Relaxed crystal structures

BaY2Te4 (C2/m), relaxed in r2SCAN+rVV10:
{"group": "C2/m", "cell": {"a": 16.177, "b": 4.489, "c": 7.544, "beta": 97.92}, "sites": [["Ba", "2a", 0, 0, 0], ["Y", "4i", 0.253, 0, 0.7432], ["Te", "4i", 0.1402, 0, 0.3856], ["Te", "4i", 0.3573, 0, 0.1212]]}

SrY2Te4 (C2/m), relaxed in r2SCAN+rVV10:
{"group": "C2/m", "cell": {"a": 15.4, "b": 4.437, "c": 7.564, "beta": 99.06}, "sites": [["Sr", "2a", 0, 0, 0], ["Y", "4i", 0.2519, 0, 0.743], ["Te", "4i", 0.1343, 0, 0.3809], ["Te", "4i", 0.3645, 0, 0.1233]]}

Y3NTe3 (Imm2), relaxed in r2SCAN+rVV10:
{"group": "Imm2", "cell": {"a": 14.548, "b": 4.237, "c": 7.103}, "sites": [["N", "2a", 0, 0, 0], ["Y", "2b", 0, 0.5, 0.8585], ["Y", "4c", 0.1209, 0, 0.1875], ["Te", "2b", 0, 0.5, 0.4235], ["Te", "4c", 0.2935, 0, 0.4492]]}

CaY2OTe3 (Imm2), relaxed in r2SCAN+rVV10:
{"group": "Imm2", "cell": {"a": 14.312, "b": 4.312, "c": 7.186}, "sites": [["O", "2a", 0, 0, 0], ["Ca", "2b", 0, 0.5, 0.8427], ["Y", "4c", 0.1231, 0, 0.1776], ["Te", "2b", 0, 0.5, 0.3998], ["Te", "4c", 0.2894, 0, 0.4497]]}

BaY2Te4 (Cm), relaxed in r2SCAN+rVV10:
{"group": "Cm", "cell": {"a": 16.465, "b": 4.474, "c": 7.488, "beta": 98.73}, "sites": [["Ba", "2a", 0, 0, 0], ["Y", "2a", 0.2523, 0, 0.4119], ["Y", "2a", 0.7401, 0, 0.8882], ["Te", "2a", 0.1348, 0, 0.6916], ["Te", "2a", 0.6421, 0, 0.2081], ["Te", "2a", 0.3515, 0, 0.0958], ["Te", "2a", 0.8565, 0, 0.6039]]}

SrY2Te4 (C2/m), relaxed in r2SCAN:
{"group": "C2/m", "cell": {"a": 15.591, "b": 4.462, "c": 7.625, "beta": 99.34}, "sites": [["Sr", "2a", 0, 0, 0], ["Y", "4i", 0.2502, 0, 0.743], ["Te", "4i", 0.1372, 0, 0.3774], ["Te", "4i", 0.3641, 0, 0.1208]]}

SrY2Te4 (Cmcm), relaxed in r2SCAN+rVV10:
{"group": "Cmcm", "cell": {"a": 4.397, "b": 14.395, "c": 15.114}, "sites": [["Sr", "4c", 0, 0.3871, 0.25], ["Y", "8f", 0, 0.1347, 0.0678], ["Te", "4c", 0, 0.0537, 0.25], ["Te", "4b", 0, 0.5, 0], ["Te", "8f", 0, 0.2272, 0.6168]]}
